Relaxed structures: amorphous Ta74Si15Zr11 oxide

A learned potential made each cell by melting and quenching, and DFT then relaxed it at 0 K.

A cell of the glass, with its volume free (O71Si5Ta22Zr3), relaxed in r2SCAN+rVV10:
101
Lattice="11.2956 0 0 0 11.2956 0 0 0 11.2956" pbc="T T T"
O 6.655 2.571 0.003
Ta 2.211 3.443 0
O 6.524 8.704 0.043
O 8.162 11.221 -0.001
O 4.326 3.689 0.128
O 8.972 5.388 0.115
O 2.271 5.465 0.071
O 4.592 11.004 0.117
Ta 8.208 9.353 0.182
Ta 6.045 4.514 0.331
O 5.429 6.302 0.308
O 0.612 2.739 0.746
O 1.939 10.097 0.792
O 9.26 2.82 0.944
O 10.786 11.23 1.11
O 0.644 7.411 1.483
Ta 9.131 4.422 1.794
O 11.188 4.912 1.81
O 5.032 1.797 1.932
O 7.214 4.523 1.894
O 2.546 3.454 2.051
O 8.571 9.477 2.052
Ta 0.982 11.022 2.2
O 2.581 0.713 2.605
Ta 0.767 3.326 2.738
O 8.654 0.829 3.042
O 9.444 6.225 2.972
O 0.159 1.471 3.077
Ta 0.288 6.441 3.206
Ta 3.8 2.036 3.319
O 9.91 3.403 3.385
O 0.452 9.892 3.56
O 1.935 7.32 3.671
Ta 8.234 10.355 3.692
O 4.485 3.88 3.754
O 6.473 9.898 3.766
O 0.897 4.865 4.002
Ta 9.833 1.672 4.347
O 4.074 9.43 4.348
O 2.082 2.647 4.372
O 7.029 5.896 4.437
O 4.479 6.569 4.473
O 4.488 1.029 4.693
Ta 8.704 6.7 4.693
O 8.802 8.671 4.66
O 10.855 7.352 4.775
Ta 3.232 7.919 4.887
Ta 5.391 4.911 4.969
O 9.758 10.999 4.978
O 7.053 0.612 5.219
Zr 5.454 10.629 5.381
O 6.349 3.334 5.515
Zr 10.93 9.356 5.457
O 8.736 2.455 5.648
O 9.549 5.229 5.589
O 11.237 1.912 5.668
Si 1.49 2.231 5.826
O 1.758 9.159 5.854
Si 7.208 2.045 5.991
O 2.25 0.894 6.356
O 4.497 5.049 6.682
O 8.134 6.872 6.688
O 6.878 9.527 6.749
O 3.469 7.475 6.758
O 1.758 3.363 6.915
O 4.154 10.286 6.922
Ta 2.358 10.531 7.147
O 9.841 8.783 7.256
O 0.293 10.423 7.313
O 6.916 1.744 7.536
Ta 9.237 5.272 7.469
Si 3.623 6.098 7.584
Ta 7.913 8.469 7.79
O 7.982 4.059 7.865
O 10.933 4.592 7.949
O 2.098 5.656 7.958
Si 1.228 4.301 8.103
O 6.686 7.601 8.942
Ta 10.725 9.72 8.891
O 4.328 6.363 9.008
O 9.157 6.571 8.957
O 2.355 10.695 9.065
Ta 7.078 2.744 9.194
O 5.345 1.774 9.436
O 8.746 9.461 9.356
O 1.538 3.599 9.52
O 4.586 9.255 9.502
O 8.739 2.123 9.629
O 10.706 0.041 9.732
O 6.612 4.576 9.846
O 0.644 8.598 9.797
Ta 5.224 7.598 10.145
O 11.262 6.125 10.345
Si 9.699 6.492 10.497
Ta 3.194 10.021 10.632
O 2.948 1.7 10.977
O 3.165 8.05 11.018
Ta 1.407 7.092 11.141
Zr 9.704 1.164 11.185
O 9.477 7.917 11.238
Ta 4.868 1.607 11.26

A cell of the glass, with its volume free (O71Si4Ta22Zr4), relaxed in r2SCAN+rVV10:
101
Lattice="11.1084 0 0 0 11.1084 0 0 0 11.1084" pbc="T T T"
Ta 9.999 9.827 0.092
O 7.267 4.541 0.294
Si 8.448 1.717 0.447
O 4.251 3.75 0.391
O 4.14 6.615 0.401
O 6.363 9.859 0.503
O 10.384 5.175 0.613
O 8.801 0.108 0.667
Ta 2.494 10.676 0.797
O 0.673 9.829 1.007
O 4.247 0.027 1.289
O 9.905 2.147 1.459
O 7.439 2.389 1.619
O 1.81 1.427 1.734
Ta 2.883 3.385 1.652
O 5.682 5.453 1.828
O 9.469 8.998 1.813
Ta 5.645 10.117 2.18
Ta 7.189 4.181 2.261
O 0.264 6.868 2.341
O 2.701 7.77 2.31
O 3.018 5.089 2.431
O 0.892 3.704 2.527
Ta 10.739 5.13 2.466
Ta 4.159 6.676 2.478
Ta 0.114 1.664 2.612
O 8.994 4.366 2.584
O 5.268 8.367 2.597
O 4.178 2.579 2.786
Zr 0.957 8.613 2.987
O 2.283 10.35 3.008
O 7.295 10.678 2.958
O 10.436 0.012 3.064
Ta 8.918 9.871 3.455
O 4.766 0.025 3.784
O 7.297 5.753 3.793
O 6.189 3.585 3.919
O 8.077 8.255 4.079
Si 3.157 11.014 4.208
O 10.142 5.774 4.333
O 4.696 6.27 4.336
O 0.09 2.162 4.436
O 10.544 8.958 4.43
Ta 4.88 2.029 4.544
O 2.915 1.458 4.581
O 1.915 8.202 4.706
O 6.625 1.281 4.992
Ta 8.67 6.688 4.984
Ta 5.955 5.176 5.184
O 8.8 10.695 5.413
O 3.206 10.159 5.567
O 9.029 2.462 5.726
O 4.757 3.64 5.815
O 0.281 0.266 6.242
O 7.556 5.704 6.183
Ta 10.776 2.126 6.264
O 0.562 3.867 6.299
Ta 10.476 9.704 6.277
Ta 7.768 1.088 6.472
O 4.582 1.318 6.458
O 9.292 7.767 6.507
Ta 2.51 8.488 6.45
O 2.499 6.488 6.631
O 4.549 8.578 6.918
O 5.227 5.799 7.002
O 0.68 8.548 6.984
Ta 1.767 4.914 7.266
O 6.818 2.58 7.367
Zr 4.277 10.691 7.597
O 9.441 1.309 7.76
Ta 5.017 2.912 7.75
O 6.997 11.087 7.844
O 2.998 3.653 7.918
O 9.606 9.775 7.907
O 2.571 9.908 7.909
O 7.025 8.115 7.961
Ta 5.315 7.253 8.132
O 0.457 2.155 8.524
Ta 8.838 8.073 8.462
O 0.804 5.247 8.741
O 4.192 1.547 8.849
O 9.322 6.327 8.88
O 3.611 7.307 9.081
Si 10.204 1.443 9.205
O 5.358 4.065 9.213
O 5.147 9.989 9.286
Zr 2.288 2.31 9.513
O 6.073 6.567 9.779
O 10.635 0.064 9.947
Ta 6.8 10.641 9.876
O 8.265 9.382 9.974
O 10.351 8.261 10.08
O 9.299 2.31 10.216
Zr 10.922 6.271 10.206
O 2.232 0.534 10.369
O 7.05 1.268 10.487
Si 3.072 7.519 10.608
O 1.605 6.912 10.75
Ta 5.567 5.096 10.865
O 1.827 3.34 11.046
O 3.099 9.069 11.084

A cell of the glass, with its volume free (O69Si4Ta22Zr3), relaxed in r2SCAN+rVV10:
98
Lattice="11.0983 0 0 0 11.0983 0 0 0 11.0983" pbc="T T T"
O 5.414 1.829 0.15
O 2.048 9.244 0.351
O 4.587 10.367 0.709
Ta 0.242 9.472 0.859
Zr 5.297 8.262 0.967
O 10.818 7.538 1.157
O 3.984 4.058 1.312
O 7.758 4.816 1.261
O 10.344 4.784 1.401
O 7.13 10.969 1.492
O 1.049 11.034 1.643
Ta 2.92 10.434 1.687
Ta 5.915 4.675 1.934
O 3.281 1.26 2.012
O 5.432 6.489 2.154
O 3.698 8.55 2.193
O 9.98 9.607 2.31
O 1.676 3.802 2.621
O 6.442 8.795 2.728
Ta 3.448 2.921 2.874
Zr 9.059 5.086 2.946
O 1.224 8.591 2.997
Si 6.81 10.381 2.959
O 5.364 3.234 3.077
O 8.633 7.12 3.129
O 2.92 6.328 3.22
Ta 10.334 8.025 3.256
O 10.97 6.078 3.462
O 5.542 0.118 3.557
O 7.032 5.13 3.592
O 3.075 10.318 3.71
Ta 1.541 5.177 3.948
Ta 2.781 8.094 3.942
O 7.952 10.423 4.129
Zr 6.546 7.004 4.2
Si 4.186 0.208 4.418
O 9.567 3.838 4.411
O 3.594 1.7 4.558
O 3.136 4.027 4.565
O 4.7 8.256 4.889
O 10.697 8.463 5.043
O 1.677 6.876 5.183
O 9.615 1.315 5.259
O 0.818 4.397 5.573
O 7.915 7.292 5.596
O 1.065 1.933 5.681
O 5.658 5.947 5.738
Ta 10.525 2.949 5.785
O 4.474 10.71 5.907
Ta 8.477 11.059 5.852
O 2.578 8.912 5.957
Ta 2.639 2.967 6.209
Si 4.187 9.13 6.217
O 5.726 3.175 6.286
O 6.828 0.532 6.366
Ta 0.725 7.861 6.627
O 8.809 9.423 6.71
Si 8.634 7.829 6.916
O 3.485 4.567 7.018
Ta 5.358 4.796 7.141
O 3.641 1.709 7.154
O 10.107 7.166 7.23
Ta 5.538 1.553 7.497
O 9.827 3.125 7.505
O 0.465 9.52 7.526
O 4.91 8.859 7.622
O 9.494 0.499 7.766
O 1.535 3.237 7.861
O 1.854 7.034 7.937
O 7.256 2.282 8.085
O 7.557 7.748 8.154
O 4.767 6.405 8.43
O 6.942 5.081 8.478
O 1.494 0.691 8.74
Ta 11.013 10.883 8.701
O 5.003 3.144 8.778
O 5.498 0.43 9.001
Ta 8.815 2.139 9.002
Ta 5.896 7.9 9.021
Ta 2.944 6.543 9.446
Ta 1.155 2.609 9.523
O 10.6 1.59 9.833
O 3.218 4.785 9.884
O 7.952 0.788 10.147
O 8.584 3.589 10.152
O 0.403 4.227 10.185
Ta 7.578 5.224 10.221
O 9.28 6.204 10.182
O 6.258 9.343 10.305
O 10.587 9.902 10.278
O 4.107 7.786 10.363
Ta 4.333 3.261 10.529
O 2.672 2.27 10.576
O 1.459 6.655 10.591
O 6.571 6.925 10.647
Ta 6.295 0.203 10.826
O 5.874 4.465 10.998
Ta 10.873 5.818 11.091

A cell of the glass, with its volume free (O71Si5Ta22Zr3), relaxed in r2SCAN+rVV10:
101
Lattice="11.1982 0 0 0 11.1982 0 0 0 11.1982" pbc="T T T"
O 8.065 4.079 0.03
O 9.137 8.716 0.047
O 5.796 2.718 0.109
Zr 6.165 4.981 0.617
O 10.401 0.087 0.661
O 9.416 6.177 0.687
O 2.329 6.437 0.935
Ta 3.997 2.694 0.965
O 10.545 3.19 1.118
O 2.082 3.35 1.076
O 5.126 6.875 1.11
Si 9.751 7.673 1.092
Ta 8.619 2.625 1.275
O 0.149 7.955 1.276
O 7.765 10.389 1.452
O 4.211 1.258 2.216
Si 10.677 0.467 2.262
O 0.768 1.449 2.445
O 7.268 3.135 2.407
O 4.892 3.899 2.369
O 6.957 5.623 2.462
Ta 1.288 7.124 2.507
O 9.07 7.947 2.546
O 9.312 1.337 2.578
Ta 4.808 7.665 2.689
O 5.036 9.698 2.686
Ta 0.932 3.373 2.829
O 0.762 5.339 2.761
O 2.936 7.994 2.921
Ta 7.216 9.941 3.144
O 10.799 10.323 3.133
O 6.689 8.066 3.38
O 9.192 5.131 3.638
Ta 4.423 0.098 3.652
Ta 6.219 4.335 3.738
Ta 8.251 6.71 3.827
O 2.43 3.546 3.945
O 4.718 6.208 3.882
O 2.562 10.885 3.858
O 6.363 0.169 3.989
O 0.412 7.979 4.038
O 10.834 3.196 4.157
O 8.605 9.892 4.377
Ta 10.401 9.274 4.746
O 4.512 1.699 4.846
O 7.436 3.412 4.88
O 6.904 5.914 4.996
Ta 9.316 3.79 5.155
O 9.25 7.554 5.193
O 4.835 4.293 5.333
Ta 3.387 2.935 5.548
O 1.901 1.703 5.643
O 0.15 10.829 5.594
O 5.312 8.166 5.719
O 4.069 10.459 5.727
Ta 2.077 11.027 5.709
Ta 4.976 6.283 5.919
O 9.784 5.111 6.304
O 9.409 2.363 6.363
O 3.247 6.509 6.519
O 1.707 9.284 6.573
Si 4.812 9.373 6.718
O 10.361 8.994 6.829
O 8.646 11.039 6.814
O 0.661 6.857 7.11
O 6.109 10.095 7.327
Si 9.27 1.22 7.448
O 3.415 2.79 7.448
Zr 9.774 6.88 7.366
O 5.86 5.864 7.527
O 2.193 0.264 7.789
Ta 2.148 7.71 7.789
O 8.072 8.093 7.846
O 3.873 8.749 7.847
Ta 0.207 10.211 7.905
O 10.76 0.857 7.958
Ta 7.82 9.877 8.08
O 8.095 1.573 8.529
O 8.368 5.355 8.477
Si 6.777 5.251 8.707
O 6.376 3.653 8.823
O 5.013 1.27 8.952
Ta 2.941 1.659 8.968
O 1.129 9.014 8.998
O 10.333 6.768 9.24
O 9.68 10.179 9.17
O 2.66 6.556 9.291
Ta 6.575 1.989 9.631
O 10.271 3.183 9.615
O 2.182 3.448 9.581
O 7.236 10.468 9.835
O 1.215 1.244 9.963
O 6.41 5.939 10.12
Zr 9.685 5.189 10.172
Ta 0.544 2.86 10.644
O 0.576 4.925 10.692
Ta 2.454 5.349 10.663
O 3.512 1.483 10.848
Ta 8.854 10.538 10.952
O 8.052 1.354 11.143
O 4.138 4.509 11.133

A cell of the glass, with its volume free (O69Si4Ta22Zr3), relaxed in r2SCAN+rVV10:
98
Lattice="11.0827 0 0 0 11.0827 0 0 0 11.0827" pbc="T T T"
O 9.305 4.378 0.038
O 8.043 2.062 0.582
Ta 3.638 1.549 0.806
O 7.24 6.029 0.829
O 8.663 8.812 0.929
Ta 2.402 7.739 1.122
O 10.135 6.705 1.27
O 2.381 2.871 1.407
O 10.951 2.156 1.711
O 5.069 2.596 1.734
Ta 8.861 5.506 1.654
O 1.721 9.218 1.98
O 4.238 7.389 2.061
O 9.175 0.034 2.166
O 3.472 0.284 2.244
Ta 9.071 1.915 2.173
O 1.942 6.193 2.184
Si 1.193 2.684 2.474
O 6.344 9.27 2.513
O 9.293 3.886 2.637
Ta 8.241 9.541 2.587
O 7.433 2.253 3.158
O 1.012 4.025 3.349
O 1.656 1.519 3.538
O 8.35 5.946 3.518
Ta 5.005 8.3 3.459
Ta 2.199 10.473 3.455
Ta 5.492 2.679 3.559
Si 1.409 5.584 3.564
O 9.229 8.41 3.702
O 0.011 6.323 3.942
O 3.275 8.923 3.956
O 0.365 10.495 3.972
O 9.664 1.881 4.239
O 3.708 2.982 4.206
O 6.312 4.228 4.269
O 5.588 0.988 4.378
O 7.844 10.573 4.377
Zr 8.271 3.793 4.575
O 5.891 7.048 4.562
O 2.402 5.815 4.837
Ta 9.519 6.869 4.788
O 5.353 9.639 5.091
Si 6.423 10.869 5.091
O 2.877 11.04 5.226
Ta 10.361 0.434 5.286
Ta 2.518 1.94 5.351
O 9.072 5.185 5.844
O 0.734 1.239 6.002
O 1.827 3.551 6.12
O 10.347 9.657 6.102
O 7.625 2.78 6.175
O 8.196 7.443 6.278
O 2.059 8.576 6.29
Ta 6.258 6.729 6.431
O 3.971 1.893 6.548
O 10.695 6.992 6.45
Ta 2.849 5.079 6.565
O 4.692 5.653 6.578
O 6.645 0.147 6.654
Zr 3.87 9.421 6.806
O 9.347 0.798 6.921
O 5.639 8.234 7.13
Ta 0.429 8.739 7.159
Ta 7.705 1.467 7.508
Ta 9.262 6.412 7.785
O 7.285 5.785 7.95
O 3.542 3.826 8.031
O 1.93 5.707 8.042
O 4.101 10.885 8.102
O 10.141 4.85 8.298
O 1.006 10.12 8.312
Ta 3.922 1.685 8.412
O 5.867 2.202 8.429
O 3.484 8.059 8.352
O 2.037 1.467 8.587
O 10.365 7.926 8.624
O 8.413 2.897 8.896
O 7.594 0.608 9.352
Ta 2.59 4.485 9.574
Ta 10.046 3.5 9.676
O 8.661 6.732 9.724
Ta 0.862 0.302 9.76
O 10.665 1.694 9.818
O 5.559 7.027 9.767
Si 3.984 7.514 9.751
O 0.865 4.052 10.036
Ta 6.933 5.808 10.02
Ta 6.736 1.998 10.238
O 3.542 2.881 10.222
O 6.431 4.038 10.22
O 3.294 6.078 10.353
O 10.863 10.068 10.626
O 5.152 1.025 10.721
Zr 10.204 8.17 10.757
O 1.029 7.556 10.934
O 3.632 8.546 10.931
O 2.261 0.466 11.003

A cell of the glass, with its volume free (O71Si5Ta22Zr3), relaxed in r2SCAN+rVV10:
101
Lattice="11.4675 0 0 0 11.4675 0 0 0 11.4675" pbc="T T T"
Ta 1.378 5.892 0.025
Ta 10.713 1.826 0.078
O 3.338 0.608 0.323
Ta 1.337 9.267 0.318
O 10.746 9.214 0.492
O 3.644 3.721 0.622
O 6.145 4.044 0.566
O 6.008 0.32 0.659
O 1.046 2.095 0.778
O 7.124 6.649 0.858
O 1.501 7.671 1.129
O 10.47 0.307 1.414
O 7.619 2.205 1.44
O 10.318 3.172 1.37
Ta 9.285 10.088 1.393
Si 4.914 3.881 1.59
O 1.06 5.02 1.663
O 1.486 10.59 1.724
O 8.357 8.611 2.115
Si 7.648 7.155 2.297
Ta 6.601 0.968 2.446
O 5.089 2.532 2.579
Ta 0.392 3.469 2.579
O 4.866 5.136 2.594
O 8.171 11.247 2.816
O 8.699 6.128 2.951
O 5.451 10.985 3.043
Ta 0.33 11.328 3.006
O 2.319 3.123 3.115
O 6.329 7.372 3.227
O 10.304 10.106 3.265
O 0.219 1.641 3.399
O 10.96 4.304 3.886
Ta 5.282 6.127 4.208
Ta 3.682 2.731 4.286
O 6.716 1.401 4.419
O 3.668 6.984 4.384
Zr 9.191 5.153 4.621
O 3.959 0.932 4.679
Ta 8.879 10.497 4.678
O 0.928 10.71 4.69
O 8.598 3.253 4.862
O 4.751 4.238 5.043
Ta 5.241 10.892 4.957
O 7.102 5.572 5.075
O 7.15 9.998 5.059
O 4.115 9.531 5.318
O 9.007 0.718 5.377
Si 7.887 1.969 5.444
O 10.53 6.384 5.577
O 2.67 3.132 5.821
O 10.25 9.705 5.816
Si 0.433 9.852 6.012
O 5.517 7.126 6.135
Zr 3.283 7.85 6.239
O 1.377 8.565 6.189
O 5.55 0.004 6.749
O 3.123 5.922 6.783
O 7.301 2.088 6.942
Ta 3.811 4.191 6.985
O 8.781 5.379 6.968
Ta 6.818 6.039 6.992
Si 10.272 6.078 7.126
O 0.686 10.815 7.331
O 0.378 2.356 7.386
O 4.583 2.459 7.594
O 5.632 4.809 7.639
O 11.326 5.056 7.846
Ta 5.921 1.288 8.072
O 10.349 7.355 8.122
O 9.815 0.823 8.157
O 3.873 8.26 8.254
Ta 0.22 0.775 8.444
O 2.615 3.998 8.438
O 7.381 6.969 8.541
Ta 0.773 3.678 8.709
O 7.26 11.418 8.856
O 9.641 9.704 9.145
O 4.698 0.362 9.436
O 1.723 1.658 9.4
Ta 8.905 11.38 9.59
O 6.423 2.408 9.764
Ta 10.492 8.139 9.81
O 10.947 2.878 9.927
Ta 4.211 7.954 10.017
O 0.782 8.944 9.965
O 5.49 6.58 10.216
O 11.095 0.241 10.293
O 8.147 4.701 10.402
Ta 7.401 6.453 10.454
O 1.481 4.244 10.556
O 2.864 6.737 10.631
O 5.531 9.258 10.603
O 8.862 1.654 10.735
O 11.305 6.489 10.68
O 8.861 7.628 10.67
Ta 4.715 10.971 11.046
Zr 2.653 2.298 11.098
Ta 7.457 3.044 11.111
O 3.165 9.493 11.087
O 8.379 10.614 11.369
